Relaxed surfaces of Ir4Ge5 (P-4c2)

Miller indices refer to the conventional cell with roughly a = 5.6 Å, c = 18.4 Å. A slab's termination, or an adsorbate's site, needn't be the most stable one. Unless it was free, the lattice is the bulk crystal's, which may come from another functional.

A (001) slab with Ge9Ir2 beyond the crystal's formula (54 Ge and 38 Ir atoms), relaxed in r2SCAN+rVV10:
92
Lattice="7.9544 0 0 0 7.9544 0 0 0 37.9458" pbc="T T F"
Ge 0.088 1.709 7.691
Ge 3.781 2.34 7.782
Ge 4.202 5.716 7.784
Ge 2.169 0.482 8.646
Ge 6.179 4.393 8.719
Ge 1.711 3.625 8.753
Ge 5.752 7.483 8.792
Ir 5.93 1.943 8.866
Ir 2.079 6.07 8.931
Ir 7.931 0.012 9.826
Ir 3.984 3.963 9.973
Ir 1.986 2.005 10.768
Ge 0.548 5.779 10.791
Ir 5.979 5.942 10.78
Ge 4.547 1.781 10.874
Ge 7.387 2.142 10.858
Ge 3.402 6.139 10.896
Ir 0.007 3.973 12.318
Ge 1.484 0.331 12.437
Ge 2.523 3.683 12.403
Ge 5.444 4.252 12.409
Ge 6.493 7.617 12.436
Ir 3.988 7.943 12.365
Ir 5.982 1.967 13.075
Ir 1.976 5.974 13.063
Ge 3.99 1.396 14.425
Ge 0.036 2.542 14.385
Ir 3.983 3.966 14.361
Ge 7.925 5.398 14.382
Ge 3.969 6.534 14.424
Ir 0.008 7.946 14.38
Ir 2.025 2.01 15.75
Ir 5.939 5.924 15.754
Ge 5.52 3.561 16.198
Ge 2.444 4.373 16.194
Ge 6.529 0.238 16.386
Ge 1.435 7.696 16.386
Ir 0.005 3.968 16.475
Ir 3.981 7.943 16.509
Ir 5.964 1.981 17.942
Ir 2.001 5.952 17.941
Ge 3.432 1.872 17.966
Ge 0.614 2.178 17.972
Ge 7.35 5.758 17.971
Ge 4.533 6.06 17.967
Ir 0.005 7.945 18.798
Ir 3.983 3.966 19.143
Ge 5.874 0.534 19.993
Ir 1.984 1.974 20.011
Ge 6.169 3.353 19.974
Ge 1.795 4.579 19.971
Ir 5.982 5.96 20.011
Ge 2.089 7.398 19.994
Ir 0.006 3.966 21.463
Ir 3.981 7.944 21.451
Ge 3.733 2.533 21.558
Ge 4.229 5.397 21.552
Ge 0.42 1.535 21.778
Ge 7.543 6.398 21.782
Ir 6.001 1.946 22.197
Ir 1.964 5.987 22.193
Ge 6.527 3.94 23.549
Ge 1.443 3.988 23.548
Ge 2.578 7.936 23.548
Ge 5.381 7.95 23.546
Ir 3.984 3.967 23.559
Ir 0.003 7.947 23.606
Ir 1.977 1.968 24.882
Ir 5.983 5.961 24.871
Ge 4.277 2.502 25.519
Ge 3.686 5.438 25.505
Ge 7.639 1.454 25.561
Ir 0.007 3.973 25.585
Ge 0.312 6.497 25.565
Ir 3.976 7.947 25.63
Ge 1.819 3.392 27.051
Ge 6.161 4.528 27.071
Ge 5.787 7.367 27.1
Ge 2.186 0.538 27.163
Ir 5.934 1.973 27.188
Ir 2.022 5.96 27.171
Ir 3.988 3.969 27.991
Ir 7.938 7.914 28.085
Ir 1.882 2.068 29.018
Ge 0.468 5.74 29.149
Ir 6.013 5.913 29.082
Ge 4.324 1.693 29.205
Ge 3.559 6.169 29.239
Ge 7.472 2.138 29.307
Ge 5.621 3.76 30.161
Ge 2.23 4.192 30.162
Ge 6.242 0.07 30.258

A (001) slab with Ge6 beyond the crystal's formula (46 Ge and 32 Ir atoms), relaxed in r2SCAN+rVV10:
78
Lattice="7.9544 0 0 0 7.9544 0 0 0 36.4978" pbc="T T F"
Ge 5.477 7.682 8.541
Ge 0.102 2.429 8.995
Ge 0.141 5.556 9.096
Ir 7.852 0.047 9.314
Ge 4.145 1.817 9.287
Ge 3.671 6.119 9.349
Ir 2.037 1.991 10.438
Ir 5.984 5.923 10.467
Ge 5.569 3.5 10.626
Ge 2.558 4.329 10.806
Ir 0.033 3.986 11.062
Ge 1.509 7.672 11.088
Ir 4.05 7.927 11.155
Ge 6.583 0.211 11.296
Ge 3.462 1.883 12.627
Ge 0.63 2.218 12.634
Ir 2.023 5.927 12.648
Ge 4.561 6.012 12.632
Ir 5.969 2.058 12.662
Ge 7.415 5.686 12.694
Ir 0.011 0.004 13.493
Ir 3.988 3.969 13.884
Ge 5.874 0.562 14.681
Ir 1.987 1.967 14.676
Ge 6.193 3.376 14.682
Ge 1.796 4.578 14.679
Ir 6.006 5.973 14.688
Ge 2.123 7.395 14.669
Ir 3.997 7.951 16.14
Ge 3.755 2.545 16.211
Ir 0.019 3.978 16.182
Ge 4.229 5.398 16.21
Ge 0.421 1.54 16.446
Ge 7.568 6.415 16.455
Ir 6.013 1.958 16.908
Ir 1.976 5.996 16.905
Ge 2.582 0.028 18.221
Ir 3.995 3.974 18.215
Ge 5.409 7.926 18.224
Ir 0.018 0.004 18.282
Ge 6.559 3.949 18.276
Ge 1.432 4.006 18.274
Ir 2.036 2.019 19.59
Ir 5.953 5.936 19.593
Ge 3.591 5.516 20.042
Ge 4.399 2.437 20.052
Ge 7.733 1.432 20.286
Ge 0.252 6.533 20.288
Ir 3.996 7.953 20.316
Ir 0.02 3.981 20.358
Ge 2.216 0.601 21.815
Ir 5.964 2.01 21.822
Ge 1.897 3.415 21.817
Ge 6.1 4.537 21.829
Ir 2.028 5.959 21.81
Ge 5.773 7.354 21.818
Ir 0.011 0.008 22.613
Ir 3.988 3.973 23.005
Ir 1.992 1.92 23.836
Ge 3.438 6.245 23.804
Ge 4.607 1.76 23.863
Ge 7.439 2.094 23.87
Ge 0.583 5.92 23.866
Ir 6.001 6.005 23.85
Ge 2.606 3.766 25.201
Ir 0.073 4.005 25.343
Ge 5.487 4.259 25.41
Ir 4.01 7.945 25.436
Ge 6.535 7.603 25.692
Ge 1.592 0.477 25.872
Ir 2.007 6.009 26.03
Ir 6.014 1.986 26.06
Ge 7.648 5.812 27.148
Ge 0.167 2.16 27.211
Ir 3.875 3.93 27.183
Ge 4.118 6.376 27.402
Ge 4.079 1.549 27.503
Ge 1.5 4.249 27.957

A (001) slab with Ge7Ir3 beyond the crystal's formula (32 Ge and 23 Ir atoms), relaxed in r2SCAN+rVV10:
55
Lattice="5.6246 0 0 0 5.6246 0 0 0 41.8021" pbc="T T F"
Ge 1.563 1.323 7.512
Ge 4.062 4.302 7.512
Ir 0 2.812 8.651
Ge 4.331 0.773 8.94
Ge 1.293 4.852 8.94
Ir 2.812 2.812 9.123
Ir 2.812 0 10.74
Ge 1.141 1.894 10.755
Ge 4.484 3.73 10.755
Ir 0 0 11.856
Ge 3.679 1.132 12.749
Ir 0 2.812 12.744
Ge 1.945 4.493 12.749
Ir 2.812 2.812 14.244
Ge 0.82 1.227 14.351
Ge 4.805 4.398 14.351
Ir 2.812 0 14.994
Ir 0 0 16.316
Ge 3.819 1.819 16.322
Ge 1.805 3.806 16.322
Ir 0 2.812 17.673
Ge 1.272 0.819 18.238
Ge 4.352 4.805 18.238
Ir 2.812 2.812 18.414
Ir 2.812 0 19.878
Ge 4.521 1.92 19.888
Ge 1.103 3.704 19.888
Ir 0 0 20.901
Ge 1.92 1.103 21.915
Ir 0 2.812 21.924
Ge 3.704 4.521 21.915
Ir 2.812 2.812 23.388
Ge 4.805 1.272 23.564
Ge 0.819 4.352 23.564
Ir 2.812 0 24.129
Ir 0 0 25.486
Ge 1.819 1.805 25.48
Ge 3.806 3.819 25.48
Ir 0 2.812 26.809
Ge 4.398 0.82 27.451
Ge 1.227 4.805 27.451
Ir 2.812 2.812 27.558
Ir 2.812 0 29.058
Ge 1.132 1.945 29.053
Ge 4.493 3.679 29.053
Ir 0 0 29.946
Ge 3.73 1.141 31.047
Ge 1.894 4.484 31.047
Ir 0 2.812 31.062
Ir 2.812 2.812 32.679
Ge 0.773 1.293 32.862
Ge 4.852 4.331 32.862
Ir 2.812 0 33.151
Ge 4.302 1.563 34.29
Ge 1.323 4.062 34.29

A (001) slab with Ge7Ir beyond the crystal's formula (32 Ge and 21 Ir atoms), relaxed in r2SCAN+rVV10:
53
Lattice="5.6246 0 0 0 5.6246 0 0 0 41.8021" pbc="T T F"
Ge 1.921 0.941 8.011
Ge 3.704 4.684 8.011
Ge 4.745 1.144 9.169
Ge 0.879 4.48 9.169
Ir 2.812 2.812 9.313
Ir 2.812 0 10.605
Ge 1.386 1.975 11.028
Ge 4.238 3.65 11.028
Ir 0 0 11.419
Ge 3.816 0.981 12.748
Ge 1.809 4.644 12.748
Ir 0 2.812 12.843
Ir 2.812 2.812 14.142
Ge 0.822 1.462 14.654
Ge 4.802 4.163 14.654
Ir 2.812 0 14.853
Ge 3.745 1.746 16.322
Ge 1.879 3.879 16.322
Ir 0 0 16.379
Ir 0 2.812 17.581
Ge 1.222 0.832 18.328
Ge 4.403 4.792 18.328
Ir 2.812 2.812 18.362
Ir 2.812 0 19.921
Ge 4.491 1.939 19.878
Ge 1.133 3.686 19.878
Ir 0 0 20.901
Ge 1.939 1.133 21.924
Ir 0 2.812 21.881
Ge 3.686 4.491 21.924
Ir 2.812 2.812 23.44
Ge 4.792 1.222 23.474
Ge 0.832 4.403 23.474
Ir 2.812 0 24.221
Ir 0 0 25.423
Ge 1.746 1.879 25.48
Ge 3.879 3.745 25.48
Ir 0 2.812 26.949
Ge 4.163 0.822 27.148
Ge 1.462 4.802 27.148
Ir 2.812 2.812 27.661
Ir 2.812 0 28.96
Ge 0.981 1.809 29.054
Ge 4.644 3.816 29.054
Ir 0 0 30.383
Ge 3.65 1.386 30.774
Ge 1.975 4.238 30.774
Ir 0 2.812 31.197
Ir 2.812 2.812 32.49
Ge 1.144 0.879 32.633
Ge 4.48 4.745 32.633
Ge 4.684 1.921 33.791
Ge 0.941 3.704 33.791

A (113) slab (80 Ge and 64 Ir atoms), relaxed in r2SCAN+rVV10 with the first 60 atoms held:
144
Lattice="7.9544 0 0 3.9772 21.8641 0 0 0 28.3454" pbc="T T F"
Ge 8.533 17.372 11.403
Ir 5.966 17.292 11.532
Ge 5.815 14.817 11.602
Ge 3.399 17.207 11.656
Ir 3.977 21.361 11.808
Ge 7.376 3.652 11.961
Ge 1.838 6.041 12.014
Ir 1.989 3.566 12.085
Ge 4.556 3.487 12.214
Ir 7.954 7.594 12.335
Ge 7.64 12.326 12.43
Ir 9.943 11.557 12.543
Ge 1.474 1.285 12.597
Ge 10.094 14.186 12.572
Ir 7.954 15.353 12.642
Ir 9.943 19.149 12.741
Ir 3.977 1.248 12.948
Ge 7.954 20.591 12.991
Ge 6.48 0.942 13.124
Ir 5.966 5.275 13.198
Ge 4.291 11.764 13.292
Ir 3.977 9.344 13.475
Ge 6.543 9.344 13.475
Ge 9.366 9.344 13.475
Ge 4.291 6.924 13.658
Ir 5.966 13.413 13.752
Ge 6.48 17.747 13.826
Ir 3.977 17.44 14.001
Ge 3.977 19.961 13.958
Ir 5.966 21.404 14.209
Ir 7.954 3.336 14.308
Ge 2.14 4.502 14.377
Ir 1.989 7.132 14.407
Ge 9.429 17.404 14.352
Ge 7.64 6.363 14.52
Ir 7.954 11.095 14.615
Ge 4.556 15.201 14.736
Ge 9.792 12.647 14.935
Ir 9.943 15.122 14.864
Ge 7.376 15.036 14.989
Ir 7.954 19.191 15.141
Ge 3.399 1.482 15.293
Ge 5.815 3.871 15.347
Ir 5.966 1.396 15.418
Ge 0.579 1.317 15.547
Ir 3.977 5.423 15.667
Ge 3.663 10.155 15.762
Ir 5.966 9.386 15.875
Ge 6.117 12.015 15.905
Ge 9.429 20.978 15.93
Ir 3.977 13.182 15.974
Ir 5.966 16.978 16.073
Ge 3.977 18.421 16.324
Ir 3.977 20.942 16.281
Ir 1.989 3.105 16.531
Ge 6.48 20.635 16.457
Ge 8.269 9.594 16.624
Ge 2.566 7.174 16.807
Ge 5.389 7.174 16.807
Ir 7.954 7.174 16.807
Ge 7.647 2.696 7.117
Ge 1.974 1.384 7.362
Ir 3.994 21.822 7.504
Ge 5.652 0.209 7.567
Ir 1.963 3.894 7.663
Ge 1.993 9.098 7.861
Ir 7.926 7.871 8.069
Ir 8.066 15.548 8.219
Ge 4.616 19.547 8.205
Ir 10.125 19.612 8.238
Ge 7.816 20.101 8.174
Ge 5.599 8.231 8.31
Ge 9.695 17.211 8.26
Ge 3.473 5.753 8.528
Ir 4.024 1.654 8.574
Ge 8.518 5.638 8.703
Ir 5.992 5.845 8.838
Ge 5.577 3.447 9.036
Ir 3.908 9.735 9.072
Ge 3.9 14.836 9.147
Ge 6.142 16.372 9.189
Ir 3.969 17.454 9.237
Ir 6.079 21.248 9.304
Ir 6.043 13.765 9.386
Ir 7.983 3.388 9.633
Ge 8.068 0.959 9.71
Ge 2.693 3.295 9.826
Ge 8.434 13.79 9.793
Ir 2.056 7.349 9.856
Ge 5.37 11.487 10.022
Ge 2.448 11.395 10.138
Ge 8.229 9.034 10.244
Ir 7.89 11.504 10.23
Ir 9.935 15.573 10.413
Ge 10.326 20.171 10.506
Ge 3.959 0.332 10.634
Ir 7.958 19.635 10.69
Ir 5.982 1.724 10.878
Ir 3.957 5.466 10.97
Ge 6.084 6.734 11.047
Ir 5.974 9.318 11.087
Ge 5.513 19.619 11.076
Ge 3.697 8.481 11.163
Ir 3.911 13.222 11.214
Ge 8.279 4.758 17.008
Ir 2.062 11.305 17.128
Ge 10.566 15.472 17.108
Ge 8.053 17.766 17.228
Ir 7.961 15.282 17.332
Ir 3.965 1.1 17.622
Ir 10.034 19.305 17.641
Ge 6.134 2.225 17.703
Ir 5.957 4.935 17.681
Ge 5.54 15.268 17.846
Ge 3.762 3.952 17.87
Ir 4.006 8.89 17.968
Ir 6.055 12.924 18.11
Ge 5.662 10.567 18.302
Ge 8.568 13.035 18.325
Ir 4.005 17.026 18.35
Ge 3.481 13.02 18.408
Ge 1.815 1.592 18.665
Ir 6.002 20.975 18.712
Ge 11.459 21.132 18.721
Ir 7.886 3.28 18.999
Ir 7.952 10.755 19.005
Ge 7.83 8.093 19.121
Ge 8.554 21.055 19.114
Ir 2.087 7.111 19.213
Ge 2.101 9.677 19.195
Ge 5.502 18.67 19.204
Ir 9.928 14.919 19.304
Ir 7.884 18.732 19.463
Ge 10.051 17.569 19.628
Ge 7.823 16.221 19.716
Ir 6.056 1.003 19.811
Ge 1.401 4.955 19.946
Ge 4.399 7.223 20.005
Ir 3.832 4.867 20.079
Ir 5.949 8.978 20.082
Ge 6.079 4.207 20.175
Ge 4.271 2.244 20.833
Ir 2.013 2.766 20.787
Ge 8.064 1.376 20.997

A (001) slab (40 Ge and 32 Ir atoms), relaxed in r2SCAN+rVV10:
72
Lattice="7.9544 0 0 0 7.9544 0 0 0 32.6414" pbc="T T F"
Ge 7.948 2.381 7.214
Ge 0.006 5.573 7.214
Ir 0 0 7.367
Ge 6.192 0.658 8.736
Ge 1.763 7.297 8.736
Ir 1.81 1.784 8.757
Ir 6.145 6.17 8.757
Ir 0 3.977 9.083
Ge 2.709 3.975 9.223
Ge 5.245 3.979 9.223
Ir 3.977 0 9.32
Ge 0.459 2.087 10.745
Ir 5.94 2.089 10.672
Ir 2.014 5.866 10.672
Ge 7.495 5.868 10.745
Ge 3.365 1.768 10.779
Ge 4.59 6.187 10.779
Ir 3.977 3.977 11.633
Ir 0 0 12.015
Ge 5.751 0.653 12.703
Ge 2.204 7.302 12.703
Ir 1.976 1.994 12.768
Ge 6.09 3.447 12.765
Ge 1.865 4.507 12.765
Ir 5.979 5.96 12.768
Ir 3.977 0 14.211
Ir 0 3.977 14.24
Ge 0.226 1.424 14.306
Ge 7.729 6.53 14.306
Ge 3.572 2.444 14.5
Ge 4.382 5.51 14.5
Ir 5.93 2.024 14.978
Ir 2.025 5.931 14.978
Ir 0 0 16.301
Ge 5.392 0.024 16.323
Ge 1.415 3.953 16.318
Ir 3.977 3.977 16.34
Ge 6.539 4.001 16.318
Ge 2.562 7.931 16.323
Ir 1.953 1.953 17.664
Ir 6.002 6.001 17.664
Ge 7.55 1.533 18.141
Ge 0.405 6.421 18.141
Ge 4.203 2.553 18.336
Ge 3.751 5.401 18.336
Ir 3.977 0 18.401
Ir 0 3.977 18.43
Ge 2.113 0.53 19.877
Ir 5.953 1.983 19.873
Ge 1.773 3.325 19.938
Ge 6.181 4.63 19.938
Ir 2.002 5.971 19.873
Ge 5.842 7.424 19.877
Ir 3.977 3.977 20.626
Ir 0 0 21.008
Ge 4.436 1.89 21.897
Ge 7.342 2.209 21.863
Ge 0.612 5.745 21.863
Ge 3.518 6.064 21.897
Ir 1.963 1.889 21.97
Ir 5.991 6.066 21.97
Ir 0 3.977 23.321
Ge 6.687 0.002 23.418
Ge 1.268 7.952 23.418
Ir 3.977 0 23.558
Ir 5.787 2.193 23.885
Ge 2.214 3.32 23.905
Ge 5.74 4.635 23.905
Ir 2.167 5.761 23.885
Ir 3.977 3.977 25.274
Ge 3.971 1.596 25.427
Ge 3.984 6.358 25.427

A (113) slab (80 Ge and 64 Ir atoms), relaxed in r2SCAN+rVV10 with the first 50 atoms held:
144
Lattice="7.9544 0 0 3.9772 21.8641 0 0 0 27.4988" pbc="T T F"
Ir 5.966 21.319 11.425
Ir 7.954 3.418 11.633
Ge 7.954 0.897 11.676
Ge 2.503 3.112 11.808
Ir 1.989 7.446 11.882
Ge 8.269 13.935 11.976
Ge 2.566 11.515 12.159
Ge 5.389 11.515 12.159
Ir 7.954 11.515 12.159
Ge 8.269 9.094 12.342
Ir 9.943 15.584 12.436
Ge 10.457 19.917 12.51
Ge 3.977 0.268 12.643
Ir 7.954 19.611 12.685
Ir 5.966 1.71 12.893
Ir 3.977 5.506 12.992
Ge 5.451 19.574 13.037
Ge 6.117 6.673 13.062
Ir 5.966 9.302 13.091
Ge 3.663 8.533 13.204
Ir 3.977 13.265 13.299
Ge 8.533 17.372 13.42
Ir 5.966 17.292 13.549
Ge 5.815 14.817 13.62
Ge 3.399 17.207 13.673
Ir 3.977 21.361 13.826
Ge 7.376 3.652 13.978
Ge 1.838 6.041 14.032
Ir 1.989 3.566 14.102
Ge 4.556 3.487 14.231
Ir 7.954 7.594 14.352
Ge 7.64 12.326 14.447
Ge 1.474 1.285 14.614
Ir 9.943 11.557 14.56
Ge 10.094 14.186 14.589
Ir 7.954 15.353 14.659
Ir 9.943 19.149 14.758
Ir 3.977 1.248 14.966
Ge 7.954 20.591 15.008
Ge 6.48 0.942 15.141
Ir 5.966 5.275 15.215
Ge 4.291 11.764 15.309
Ir 3.977 9.344 15.492
Ge 6.543 9.344 15.492
Ge 9.366 9.344 15.492
Ge 4.291 6.924 15.675
Ir 5.966 13.413 15.769
Ge 6.48 17.747 15.843
Ir 3.977 17.44 16.018
Ge 3.977 19.961 15.975
Ge 7.379 7.862 7.429
Ge 9.471 10.232 7.377
Ir 7.769 3.848 7.503
Ge 1.512 5.509 7.513
Ir 1.953 7.897 7.553
Ge 4.315 8.132 7.777
Ge 10.075 18.54 7.844
Ir 7.934 12.003 7.89
Ge 7.812 17.231 7.855
Ir 9.931 16.024 8.071
Ir 7.96 19.806 8.21
Ge 6.355 5.567 8.278
Ir 3.851 5.812 8.332
Ge 3.988 3.332 8.403
Ir 5.947 2.056 8.539
Ge 4.338 16.139 8.486
Ir 5.979 9.572 8.631
Ge 6.387 13.677 8.771
Ge 9.391 13.701 8.769
Ir 3.9 13.789 8.942
Ge 4.447 11.373 9.046
Ge 6.474 21.768 9.051
Ge 8.242 2.267 9.247
Ir 5.948 17.72 9.2
Ge 9.305 21.699 9.266
Ir 1.931 3.956 9.518
Ir 11.827 21.786 9.468
Ir 2.088 11.438 9.667
Ir 7.933 7.782 9.816
Ge 2.154 8.867 9.761
Ge 7.688 10.675 9.898
Ir 7.894 15.38 9.896
Ge 4.516 19.505 10.035
Ir 9.956 19.464 10.201
Ge 9.685 17.024 10.349
Ge 7.333 19.317 10.427
Ir 3.83 1.569 10.454
Ir 5.932 5.706 10.737
Ge 3.393 5.756 10.672
Ge 5.753 8.18 10.721
Ge 5.663 3.198 10.807
Ge 8.503 5.663 10.838
Ir 3.989 9.792 11.031
Ge 3.757 14.69 11.13
Ge 6.142 16.362 11.246
Ir 5.971 13.72 11.254
Ir 3.945 17.449 11.316
Ir 5.964 21.429 16.238
Ir 7.924 3.414 16.336
Ge 2.166 4.494 16.404
Ir 1.993 7.15 16.404
Ge 7.736 6.17 16.522
Ir 7.954 11.076 16.619
Ge 4.53 15.211 16.715
Ge 9.643 17.642 16.82
Ge 9.772 12.648 16.947
Ir 9.929 15.145 16.933
Ge 7.407 15.062 16.989
Ge 3.353 1.557 17.217
Ir 7.83 19.294 17.166
Ge 5.713 3.858 17.309
Ir 5.98 1.425 17.432
Ge 0.535 1.356 17.637
Ir 3.91 5.47 17.749
Ge 3.65 10.074 17.768
Ge 6.06 11.971 17.859
Ir 6.041 9.414 17.97
Ir 3.926 13.218 17.997
Ir 5.982 16.95 18.126
Ir 3.9 20.911 18.188
Ge 9.317 21.061 18.264
Ir 1.98 3.142 18.456
Ge 8.4 9.465 18.591
Ge 4.29 18.566 18.555
Ge 6.496 20.949 18.6
Ir 7.866 7.057 18.717
Ge 2.427 7.173 18.89
Ge 5.385 7.157 18.906
Ir 9.941 11.241 19.013
Ir 9.919 18.884 19.027
Ge 8.331 4.719 19.186
Ir 7.855 15.034 19.321
Ge 8.025 17.487 19.283
Ir 3.993 1.057 19.43
Ge 10.388 14.996 19.425
Ge 5.089 15.18 19.549
Ir 5.969 4.845 19.589
Ge 6.103 2.329 19.795
Ge 3.843 3.636 19.801
Ir 3.956 8.858 19.811
Ge 8.291 12.719 19.908
Ir 5.927 12.942 20.056
Ge 5.583 10.581 20.261
Ge 3.45 12.6 20.439

A (113) slab (80 Ge and 64 Ir atoms), relaxed in r2SCAN+rVV10 with the first 50 atoms held:
144
Lattice="7.9544 0 0 3.9772 21.8641 0 0 0 27.4988" pbc="T T F"
Ir 5.966 21.319 11.425
Ir 7.954 3.418 11.633
Ge 7.954 0.897 11.676
Ge 2.503 3.112 11.808
Ir 1.989 7.446 11.882
Ge 8.269 13.935 11.976
Ge 2.566 11.515 12.159
Ge 5.389 11.515 12.159
Ir 7.954 11.515 12.159
Ge 8.269 9.094 12.342
Ir 9.943 15.584 12.436
Ge 10.457 19.917 12.51
Ge 3.977 0.268 12.643
Ir 7.954 19.611 12.685
Ir 5.966 1.71 12.893
Ir 3.977 5.506 12.992
Ge 5.451 19.574 13.037
Ge 6.117 6.673 13.062
Ir 5.966 9.302 13.091
Ge 3.663 8.533 13.204
Ir 3.977 13.265 13.299
Ge 8.533 17.372 13.42
Ir 5.966 17.292 13.549
Ge 5.815 14.817 13.62
Ge 3.399 17.207 13.673
Ir 3.977 21.361 13.826
Ge 7.376 3.652 13.978
Ge 1.838 6.041 14.032
Ir 1.989 3.566 14.102
Ge 4.556 3.487 14.231
Ir 7.954 7.594 14.352
Ge 7.64 12.326 14.447
Ge 1.474 1.285 14.614
Ir 9.943 11.557 14.56
Ge 10.094 14.186 14.589
Ir 7.954 15.353 14.659
Ir 9.943 19.149 14.758
Ir 3.977 1.248 14.966
Ge 7.954 20.591 15.008
Ge 6.48 0.942 15.141
Ir 5.966 5.275 15.215
Ge 4.291 11.764 15.309
Ir 3.977 9.344 15.492
Ge 6.543 9.344 15.492
Ge 9.366 9.344 15.492
Ge 4.291 6.924 15.675
Ir 5.966 13.413 15.769
Ge 6.48 17.747 15.843
Ir 3.977 17.44 16.018
Ge 3.977 19.961 15.975
Ge 2.133 10.542 7.308
Ge 7.828 9.196 7.36
Ir 7.709 3.951 7.499
Ir 2.018 8.018 7.53
Ge 4.381 8.101 7.783
Ir 7.981 11.838 7.77
Ge 7.811 17.17 7.834
Ge 1.307 5.742 7.867
Ge 10.053 18.488 7.864
Ir 9.969 15.995 8.078
Ir 7.97 19.785 8.208
Ir 3.853 5.817 8.333
Ge 4.002 3.351 8.386
Ge 6.356 5.653 8.38
Ge 4.377 16.136 8.435
Ir 5.949 2.045 8.586
Ir 5.924 9.647 8.688
Ge 6.454 13.655 8.696
Ge 9.365 13.656 8.694
Ir 3.903 13.805 8.931
Ge 4.37 11.414 9.09
Ge 6.484 21.75 9.051
Ge 8.257 2.283 9.208
Ir 5.964 17.726 9.188
Ge 9.314 21.68 9.263
Ir 1.952 3.948 9.509
Ir 7.856 7.491 9.477
Ir 11.842 21.798 9.46
Ir 9.955 11.404 9.747
Ge 1.983 8.898 9.788
Ge 7.463 11.015 9.906
Ir 7.898 15.366 9.884
Ge 4.519 19.501 10.023
Ir 9.966 19.452 10.207
Ge 9.7 17.004 10.341
Ge 7.34 19.311 10.429
Ir 3.838 1.556 10.46
Ge 3.391 5.777 10.673
Ge 5.838 8.2 10.693
Ge 5.646 3.205 10.839
Ir 5.909 5.701 10.782
Ge 8.49 5.664 10.938
Ir 3.963 9.757 11.033
Ge 3.765 14.691 11.124
Ir 5.979 13.675 11.19
Ge 6.154 16.361 11.23
Ir 3.954 17.454 11.326
Ir 5.965 21.422 16.235
Ir 7.931 3.408 16.327
Ge 2.175 4.498 16.421
Ir 1.997 7.17 16.436
Ge 7.742 6.164 16.528
Ir 7.951 11.089 16.608
Ge 4.506 15.19 16.708
Ge 9.642 17.667 16.827
Ge 9.742 12.682 16.943
Ir 9.913 15.17 16.9
Ge 7.379 15.079 16.982
Ge 3.353 1.56 17.217
Ir 7.812 19.299 17.18
Ge 5.723 3.875 17.313
Ir 5.984 1.435 17.429
Ge 0.533 1.358 17.641
Ge 3.687 10.173 17.724
Ir 3.918 5.501 17.764
Ir 6.039 9.41 17.923
Ge 6.069 11.947 17.895
Ir 3.92 13.161 17.975
Ir 5.926 16.903 18.15
Ir 3.904 20.907 18.195
Ge 9.317 21.075 18.269
Ir 1.984 3.137 18.467
Ge 8.434 9.446 18.525
Ge 4.265 18.553 18.56
Ge 6.491 20.971 18.604
Ir 7.884 7.065 18.715
Ge 2.494 7.259 18.903
Ge 5.374 7.221 18.974
Ir 9.917 11.257 19.007
Ir 9.897 18.897 19.042
Ge 8.356 4.738 19.212
Ge 10.375 14.888 19.297
Ir 7.861 15.056 19.312
Ge 7.974 17.524 19.264
Ir 4 1.079 19.431
Ir 5.99 4.882 19.57
Ge 5.142 15.097 19.602
Ge 6.088 2.376 19.79
Ge 3.842 3.69 19.81
Ir 3.977 9.092 19.83
Ge 8.339 12.763 19.924
Ir 5.972 12.896 20.093
Ge 6.133 10.323 20.35
Ge 3.871 11.627 20.403
